Relaxed structures: amorphous Sb21Ge15Se35Te29

A learned potential made each cell by melting and quenching, and DFT then relaxed it at 0 K.

A cell of the glass, with its volume free (Ge15Sb20Se34Te28), relaxed in r2SCAN+rVV10:
97
Lattice="14.6739 0 0 0 14.6739 0 0 0 14.6739" pbc="T T T"
Se 12.145 4.164 0.056
Te 3.676 3.145 0.604
Se 5.692 14.021 0.67
Sb 7.733 8.069 0.966
Se 14.313 10.977 1.139
Sb 8.248 1.214 1.73
Te 7.346 4.837 1.651
Se 2.43 6.859 1.655
Sb 12.129 9.67 2.002
Te 14.623 3.513 2.162
Sb 6.922 12.216 2.176
Te 13.169 6.998 2.405
Te 3.081 11.4 2.539
Se 8.945 13.682 2.892
Se 1.97 0.338 3.07
Se 10.251 2.217 3.06
Se 9.29 8.291 3.068
Sb 2.666 2.89 3.2
Sb 9.696 4.759 3.332
Te 5.365 8.492 3.291
Ge 0.894 7.181 3.415
Te 5.444 5.689 3.471
Sb 4.346 13.868 3.47
Se 5.599 1.977 3.801
Sb 12.989 13.024 4.127
Se 12.251 10.55 4.496
Se 1.288 9.095 4.752
Se 13.935 1.813 5.109
Se 1.139 5.562 5.147
Sb 7.627 8.483 5.113
Te 7.665 11.342 5.402
Te 8.164 4.729 5.712
Ge 1.532 0.643 5.762
Se 12.151 4.914 5.827
Te 0.552 12.698 5.854
Sb 12.966 7.6 5.955
Ge 5.371 1.383 6.071
Te 11.276 13.948 6.185
Se 4.214 13.952 6.208
Ge 1.751 7.492 6.532
Ge 13.523 3.191 6.938
Sb 10.155 11.397 6.897
Te 3.945 3.329 7.008
Se 7.545 1.16 7.056
Te 10.447 8.025 7.133
Te 3.585 10.455 7.063
Sb 4.393 7.749 7.225
Sb 10.186 5.187 7.604
Ge 13.561 13.373 8.018
Se 0.545 4.204 8.197
Te 14.492 7.949 8.298
Sb 5.871 11.503 8.319
Te 7.112 9.003 8.516
Se 12.082 2.29 8.575
Se 9.005 12.601 8.899
Te 1.011 0.991 8.959
Te 12.796 10.952 8.954
Ge 3.392 2.08 9.242
Ge 6.898 1.592 9.296
Te 1.884 13.1 9.382
Se 4.92 0.325 9.722
Se 6.713 3.941 9.698
Te 3.836 6.977 9.873
Sb 13.687 3.374 10.406
Te 11.204 12.72 10.381
Se 8.782 0.823 10.524
Te 12.03 5.709 10.84
Te 9.367 9.394 10.802
Se 8.638 6.926 10.932
Sb 2.485 9.889 11.016
Te 4.901 11.307 11.107
Se 3.141 3.444 11.158
Sb 6.167 8.003 11.246
Ge 5.449 3.78 11.736
Ge 1.441 12.341 11.913
Se 11.767 1.804 11.969
Se 13.796 13.061 12.354
Se 13.204 9.184 12.47
Ge 11.091 4.037 12.603
Ge 8.294 1.804 12.652
Se 8.755 4.125 12.938
Se 5.963 1.802 13.007
Ge 10.813 9.267 12.987
Se 0.865 5.541 13.059
Se 0.529 1.937 13.243
Te 5.331 5.892 13.199
Te 3.078 9.022 13.617
Ge 13.188 11.23 13.721
Se 2.384 13.649 13.666
Se 10.847 11.413 14.129
Se 9.422 0.399 14.174
Sb 12.906 1.688 14.44
Sb 0.682 7.671 14.544
Te 7.612 10.752 14.535
Ge 1.247 3.759 14.6
Te 10.328 7.256 14.551
Sb 4.122 11.938 14.591

A cell of the glass, with its volume free (Ge15Sb22Se36Te30), relaxed in r2SCAN+rVV10:
103
Lattice="15.0583 0 0 0 15.0583 0 0 0 15.0583" pbc="T T T"
Se 7.786 10.243 0.027
Ge 8.138 12.566 0.043
Se 9.333 1.811 0.223
Te 12.971 3.856 0.584
Se 3.249 4.027 0.806
Se 10.333 13.159 0.877
Ge 4.626 2.028 1.112
Te 3.581 8.472 1.138
Te 9.932 7.16 1.429
Se 0.383 11.201 1.449
Te 13.165 14.787 1.374
Ge 13.608 9.666 1.652
Se 6.942 13.872 1.695
Ge 9.058 15.032 1.727
Sb 9.741 9.995 1.784
Te 14.35 7.177 1.922
Se 3.508 0.151 2.019
Te 7.69 5.928 2.4
Sb 1.303 1.417 2.536
Se 6.343 2.719 2.563
Sb 10.483 3.416 3.181
Ge 3.126 9.469 3.483
Se 12.421 10.276 3.633
Se 3.287 11.878 3.585
Ge 13.322 0.319 3.927
Se 0.501 14.519 4.02
Te 9.457 0.942 4.088
Te 13.26 2.956 4.22
Sb 11.714 7.726 4.368
Te 2.529 3.092 4.515
Ge 5.097 2.645 4.617
Te 1.026 8.491 4.657
Te 5.219 8.976 5.031
Se 9.448 8.78 5.062
Sb 5.398 11.824 5.115
Sb 7.997 6.513 5.176
Se 5.638 0.428 5.444
Te 10.326 4.889 5.597
Se 5.987 4.419 5.894
Te 12.182 14.154 5.902
Sb 3.229 15.004 6.347
Se 12.948 7.805 6.693
Te 1.595 10.215 6.75
Sb 13.538 10.303 6.717
Sb 12.301 1.946 7.236
Se 1.721 5.163 7.187
Se 8.402 1.913 7.287
Te 14.991 1.111 7.459
Sb 4.512 6.474 7.478
Te 10.658 11.133 7.457
Te 4.264 12.633 7.616
Te 13.445 4.659 8.224
Te 3.599 1.823 8.405
Se 6.821 7.403 8.584
Sb 7.192 9.972 8.581
Sb 14.789 13.169 8.557
Sb 0.533 6.999 8.669
Sb 6.714 0.499 8.752
Sb 1.087 3.247 9.004
Te 2.997 8.638 9.132
Ge 9.319 2.684 9.302
Se 9.695 5.05 9.277
Se 8.2 13.383 9.338
Te 14.099 10.322 9.539
Sb 9.751 8.944 9.586
Ge 11.832 11.66 9.692
Se 11.371 1.603 9.766
Te 4.749 4.759 9.773
Se 12.722 13.838 9.991
Se 1.694 13.5 10.211
Sb 11.963 4.539 10.63
Ge 3.325 6.647 10.905
Se 1.03 5.924 10.994
Se 12.366 7.134 10.973
Te 7.607 1.94 11.093
Te 4.762 14.345 11.102
Te 6.089 10.371 11.183
Se 10.343 10.833 11.306
Ge 6.903 12.838 11.261
Sb 7.826 5.119 11.717
Se 14.621 1.261 11.929
Se 2.987 3.125 12.213
Ge 0.585 14.165 12.198
Te 8.606 7.945 12.276
Te 2.996 10.932 12.951
Se 14.142 12.464 12.998
Se 8.366 13.608 12.983
Se 9.953 4.462 13.148
Se 4.001 6.88 13.21
Te 14.215 4.75 13.323
Sb 11.088 6.906 13.274
Se 15.056 8.851 13.355
Ge 4.235 4.527 13.721
Ge 4.321 14.389 13.663
Sb 0.969 2.524 13.796
Se 6.56 4.387 14.048
Ge 0.658 11.011 14.129
Se 1.953 14.579 14.124
Se 5.619 1.267 14.167
Sb 11.846 1.464 14.596
Te 4.691 12.045 14.75
Te 11.828 10.02 14.828
Sb 1.31 7.197 14.947

A cell of the glass, with its volume free (Ge15Sb20Se34Te28), relaxed in r2SCAN+rVV10:
97
Lattice="14.6233 0 0 0 14.6233 0 0 0 14.6233" pbc="T T T"
Te 14.126 2.467 0.027
Sb 8.204 13.257 0.015
Te 10.629 0.157 0.077
Sb 11.872 4.189 0.333
Te 0.453 6.683 0.313
Te 7.063 1.599 0.366
Se 0.055 10.641 0.74
Se 11.341 8.241 0.784
Te 4.707 12.672 0.868
Se 7.406 8.041 1.248
Te 3.315 4.023 1.436
Sb 4.278 0.942 1.457
Se 3.501 9.016 1.461
Ge 1.133 8.754 1.681
Sb 1.378 12.752 1.661
Sb 8.303 4.306 2.018
Sb 12.863 6.395 2.036
Ge 1.033 2.81 2.112
Sb 11.809 11.984 2.15
Ge 9.531 8.021 2.283
Ge 9.973 0.635 2.56
Se 13.668 13.807 2.581
Se 7.553 0.859 2.797
Se 5.812 11.579 2.931
Se 1.931 0.867 3.115
Se 11.18 2.459 3.271
Te 6.125 5.731 3.364
Se 9.947 5.928 3.357
Ge 3.88 10.273 3.443
Se 8.899 9.714 3.827
Se 12.61 10.21 3.847
Se 10.199 13.245 3.846
Te 14.443 4.181 3.929
Te 4.542 3.503 3.971
Se 0.586 8.375 3.958
Se 2.111 11.812 3.993
Sb 2.654 6.83 4.227
Se 4.196 8.765 5.238
Sb 13.085 14.044 5.29
Sb 7.954 5.411 5.846
Ge 9.761 9.001 5.939
Ge 12.587 11.425 5.877
Ge 7.081 13.861 5.903
Se 4.675 0.332 5.972
Ge 12.038 2.193 6.03
Te 11.781 7.41 6.12
Sb 1.473 3.455 6.191
Se 9.687 3.027 6.534
Te 6.162 11.356 6.548
Ge 3.425 12.818 6.645
Te 0.892 14.379 6.627
Te 1.91 6.179 6.836
Se 10.367 11.135 6.913
Te 5.851 4.06 7.133
Te 7.705 7.907 7.23
Te 14.397 10.458 7.51
Te 11.588 0.055 7.978
Te 13.865 3.42 8.015
Te 7.816 14.219 8.542
Sb 5.015 1.043 8.552
Sb 12.296 8.877 8.571
Se 2.526 2.224 8.819
Ge 9.75 3.387 8.887
Sb 14.035 0.813 9.225
Se 10.806 5.558 9.24
Se 3.776 13.395 9.222
Sb 6.138 11.98 9.314
Te 13.677 6.585 9.545
Te 4.565 9.067 9.56
Te 7.311 3.923 9.778
Te 8.774 10.073 9.832
Se 4.237 5.57 9.922
Se 1.265 8.017 9.938
Sb 10.374 1.376 10.578
Ge 3.264 3.526 10.645
Sb 0.783 11.137 10.923
Sb 6.957 8.268 10.99
Se 11.194 12.808 10.959
Se 12.696 2.083 11.267
Ge 2.466 6.436 11.252
Ge 9.168 11.85 11.717
Sb 10.185 5.973 11.758
Te 4.969 1.927 11.921
Se 1.404 4.388 11.871
Te 13.3 9.582 12.009
Ge 4.064 9.466 12.131
Se 14.604 13.336 12.096
Se 7.589 13.607 12.125
Te 8.947 3.479 12.328
Se 2.713 11.273 12.688
Se 12.485 5.586 12.801
Se 6.248 9.87 12.94
Sb 12.494 12.076 13.103
Se 3.432 7.402 13.175
Te 3.133 0.517 13.457
Se 9.53 10.913 13.838
Te 7.767 5.961 14.398

A cell of the glass, with its volume free (Ge15Sb22Se36Te30), relaxed in r2SCAN+rVV10:
103
Lattice="14.9333 0 0 0 14.9333 0 0 0 14.9333" pbc="T T T"
Se 2.362 2.698 0.418
Te 12.486 1.109 0.783
Se 0.478 14.012 0.999
Te 9.789 4.445 1.265
Se 7.078 0.042 1.367
Ge 8.748 13.263 1.568
Se 3.941 14.063 1.601
Se 13.695 4.665 1.78
Sb 6.03 7.94 2.035
Te 13.674 8.995 2.085
Te 8.161 10.802 2.15
Sb 11.831 11.125 2.537
Sb 10.812 6.727 2.645
Ge 13.51 2.48 2.724
Sb 6.391 3.712 2.717
Se 4.758 5.747 2.652
Sb 10.011 1.552 2.849
Te 2.485 10.865 2.928
Sb 2.285 3.556 2.952
Sb 1.866 13.668 3.165
Se 10.293 13.795 3.272
Se 0.577 1.77 3.824
Ge 0.12 10.304 3.826
Te 8.25 7.29 3.921
Te 13.804 12.623 4.008
Te 4.393 2.12 4.104
Se 11.913 2.235 4.439
Te 0.893 6.778 4.389
Te 5.72 12.565 4.525
Te 8.002 4.506 4.925
Se 11.159 10.19 4.956
Se 11.548 6.277 5.143
Te 8.321 1.441 5.344
Te 13.807 5.168 5.337
Se 4.755 8.655 5.381
Sb 9.653 12.046 5.937
Te 0.279 8.971 6.086
Sb 6.455 10.404 6.281
Se 5.33 14.306 6.331
Se 3.739 5.378 6.431
Se 11.35 13.874 6.791
Ge 5.1 7.163 7.248
Te 13.974 11.612 7.246
Ge 9.979 0.815 7.323
Se 2.452 2.04 7.255
Sb 3.415 12.89 7.454
Se 11.481 2.622 7.733
Te 7.549 6.738 7.851
Ge 4.078 3.619 8
Se 6.106 2.567 8.307
Te 9.728 10.27 8.26
Se 5.169 11.169 8.394
Se 14.529 0.055 8.668
Ge 12.203 10.606 8.893
Ge 7.931 4.179 8.956
Sb 1.93 6.491 9.019
Te 7.23 13.55 8.982
Se 14.429 3.681 9.053
Se 3.969 8.024 9.172
Te 0.858 11.293 9.337
Ge 12.963 1.801 9.403
Sb 10.721 6.923 9.44
Se 3.58 14.52 9.493
Te 8.885 0.771 9.638
Sb 1.414 1.961 9.664
Te 13.237 8.332 9.744
Se 3.1 4.368 10.109
Se 12.03 12.465 10.454
Sb 14.455 13.354 10.99
Se 11.17 4.916 11.087
Se 7.061 5.101 11.098
Te 7.908 11.922 11.136
Te 9.376 8.478 11.352
Sb 13.79 5.632 11.487
Se 3.183 11.065 11.517
Ge 3.927 13.329 11.545
Te 1.429 7.538 11.651
Te 12.428 1.062 11.752
Se 4.72 1.873 12.267
Ge 6.576 3.326 12.516
Ge 6.219 13.27 12.585
Sb 11.893 10.532 12.73
Sb 5.167 9.711 12.792
Te 0.014 3.373 12.856
Sb 3.737 6.189 12.911
Se 2.406 14.498 12.945
Se 8.525 1.999 13.113
Te 14.7 10.824 13.223
Sb 10.416 6.772 13.448
Se 13.083 6.773 13.776
Ge 7.657 14.873 13.95
Se 9.618 13.489 14.269
Se 5.642 11.731 14.376
Se 5.765 4.448 14.477
Sb 1.566 5.102 14.505
Te 7.322 7.692 14.461
Ge 8.571 10.132 14.478
Te 12.908 12.554 14.464
Sb 12.286 3.83 14.639
Te 3.457 8.437 14.707
Ge 4.806 2.117 14.792
Se 10.853 9.048 14.921
Sb 2.474 12.697 14.862

A cell of the glass, with its volume free (Ge15Sb20Se34Te28), relaxed in r2SCAN+rVV10:
97
Lattice="14.6659 0 0 0 14.6659 0 0 0 14.6659" pbc="T T T"
Sb 6.755 13.789 0.151
Se 10.596 1.769 0.309
Te 4.302 5.233 0.284
Te 6.058 11.022 0.282
Te 11.308 8.922 0.716
Se 7.262 3.033 1.049
Te 13.409 10.677 1.013
Sb 1.898 3.955 1.234
Te 9.824 12.933 1.169
Ge 12.565 0.877 1.273
Sb 3.454 1.382 1.498
Te 0.236 6.566 1.679
Te 4.603 7.682 1.748
Ge 9.28 2.679 2.12
Se 14.015 2.478 2.271
Sb 9.369 10.308 2.358
Se 6.393 13.957 2.714
Te 4.812 10.736 2.766
Te 2.114 13.955 2.781
Se 10.744 4.47 2.853
Se 1.525 9.999 3.057
Se 12.446 14.013 3.073
Sb 5.848 1.801 3.262
Se 8.026 7.473 3.402
Sb 2.324 7.515 3.453
Te 3.268 4.166 3.722
Sb 14.578 0.562 4.033
Te 9.122 1.339 4.332
Se 10.923 10.784 4.35
Te 11.978 7.202 4.433
Sb 11.628 2.796 4.78
Te 6.678 11.062 4.813
Te 14.15 4.892 5.101
Sb 9.467 6.071 5.158
Ge 7.054 8.52 5.32
Ge 9.551 12.61 5.415
Se 14.346 12.271 5.465
Se 4.568 0.776 5.636
Sb 1.696 10.596 5.616
Se 4.977 7.422 5.726
Sb 1.712 3.057 5.851
Se 11.547 14.098 6.211
Se 0.378 8.537 6.447
Te 6.348 4.408 6.518
Sb 12.422 8.891 6.642
Sb 6.567 14.503 6.801
Se 10.857 3.895 7.018
Te 8.863 8.114 7.138
Te 2.298 5.378 7.293
Ge 14.54 13.064 7.746
Te 7.782 2.4 7.811
Sb 13.211 4.71 7.849
Se 9.328 11.688 7.822
Te 14.085 0.996 7.863
Sb 3.786 8.53 7.939
Ge 11.082 13.129 8.296
Ge 4.566 4.792 8.403
Se 2.114 12.595 8.382
Se 12.401 7.079 8.553
Te 5.5 10.54 8.653
Se 13.016 11.955 9.178
Se 5.621 14.213 9.243
Te 10.333 0.572 9.659
Se 4.876 6.786 9.705
Ge 6.256 1.718 9.915
Se 4.231 3.008 9.909
Ge 7.328 8.219 9.887
Se 1.407 9.062 10.112
Te 0.441 1.386 10.35
Se 0.811 5.398 10.392
Se 8.149 5.69 10.435
Ge 1.867 11.341 10.428
Se 9.89 9.162 10.617
Se 11.864 3.971 10.754
Sb 10.362 6.665 11.449
Te 7.545 12.35 11.614
Te 4.149 11.349 11.696
Sb 12.711 1.637 11.843
Ge 13.754 4.885 11.891
Ge 3.283 8.594 11.853
Se 0.561 12.495 12.045
Te 7.44 1.891 12.176
Se 11.3 11.88 12.232
Sb 9.48 14.278 12.203
Se 6.627 8.622 12.386
Te 2.487 5.524 12.479
Ge 6.991 6.137 12.726
Sb 8.981 10.187 12.847
Se 13.3 6.965 13.007
Se 14.259 3.137 13.424
Te 4.023 0.056 13.722
Sb 2.409 12.222 13.844
Ge 0.871 7.134 13.868
Se 1.974 9.183 13.936
Te 9.374 6.336 14.068
Se 13.581 14.301 14.178
Ge 12.011 12.415 14.398

A cell of the glass, with its volume free (Ge15Sb22Se36Te30), relaxed in r2SCAN+rVV10:
103
Lattice="15.1105 0 0 0 15.1105 0 0 0 15.1105" pbc="T T T"
Se 11.345 6.197 0.029
Sb 11.49 12.19 0.207
Se 13.832 13.506 0.217
Te 13.233 10.025 0.372
Sb 1.672 7.181 0.526
Te 4.883 2.014 0.556
Ge 13.569 5.778 0.623
Ge 11.212 8.44 0.829
Te 8.687 0.467 0.851
Te 10.915 2.113 0.998
Se 4.511 12.86 1.148
Se 13.89 3.538 1.232
Se 2.224 4.918 1.646
Se 5.733 6.359 1.577
Se 14.436 7.067 2.415
Sb 8.126 5.983 2.525
Se 11.105 12.507 2.828
Ge 9.401 14.189 2.902
Ge 0.168 4.691 3.126
Sb 4.055 7.501 3.166
Se 11.24 8.059 3.198
Ge 4.163 11.728 3.176
Ge 9.979 2.768 3.332
Se 2.004 10.723 3.378
Te 7.533 3.483 3.735
Se 0.576 14.025 3.707
Sb 12.937 0.044 3.856
Sb 9.27 9.564 3.857
Te 5.764 9.758 3.899
Se 7.517 13.191 3.941
Sb 5.638 15.093 3.895
Te 2.894 2.26 3.977
Te 13.762 10.422 4.115
Se 11.458 4.355 4.202
Se 10.235 0.674 4.6
Se 4.016 13.362 4.936
Se 14.115 2.096 5.002
Te 7.937 7.295 4.978
Ge 1.008 0.855 5.11
Se 4.314 5.832 5.177
Ge 14.637 12.535 5.361
Se 1.111 8.15 5.595
Sb 2.728 10.172 5.865
Se 12.726 7.111 5.996
Se 12.796 13.82 6.111
Ge 12.499 9.544 6.232
Se 10.218 10.17 6.211
Se 6.127 1.04 6.261
Sb 3.975 2.483 6.59
Sb 10.443 4.894 6.58
Ge 2.492 6.525 6.594
Se 0.894 4.768 6.911
Sb 6.748 12.85 7.097
Se 9.387 2.507 7.262
Te 1.095 12.038 7.314
Te 2.123 0.477 7.459
Ge 13.961 5.855 7.642
Te 6.133 10.13 7.749
Te 9.464 13.408 7.671
Se 12.572 3.948 7.753
Se 7.165 5.467 8.06
Se 3.536 7.495 8.48
Te 13.058 10.449 8.585
Ge 8.223 3.561 9.061
Se 10.197 7.393 9.137
Sb 5.038 5.63 9.616
Se 13.546 1.462 9.802
Se 14.222 6.797 9.774
Ge 12.309 8.248 9.757
Te 6.06 13.715 9.788
Te 3.033 11.141 10.042
Se 9.004 10.627 10.146
Sb 8.723 14.626 10.086
Sb 6.352 10.746 10.483
Te 6.319 2.585 10.588
Te 10.418 4.097 10.559
Te 1.616 3.82 10.686
Sb 0.833 1.094 10.794
Te 14.234 12.967 11.063
Te 5.995 7.72 11.254
Sb 9.419 8.143 11.639
Sb 9.859 12.479 11.756
Sb 3.089 8.644 11.883
Ge 1.351 11.832 11.897
Sb 12.641 2.469 11.992
Te 12.087 8.854 12.225
Te 9.069 5.216 12.625
Sb 7.986 1.754 12.747
Se 11.472 0.257 12.834
Se 0.795 9.862 13.078
Te 6.223 14.65 13.078
Te 3.662 1.918 13.2
Ge 13.65 14.404 13.172
Se 14.985 1.307 13.301
Se 2.355 13.36 13.425
Sb 1.753 4.032 13.536
Te 3.599 6.148 13.645
Te 7.867 12.474 13.729
Se 14.912 6.511 13.89
Te 4.655 9.825 13.92
Te 6.874 3.602 14.63
Te 9.044 9.351 14.973
Sb 2.591 11.367 15.076
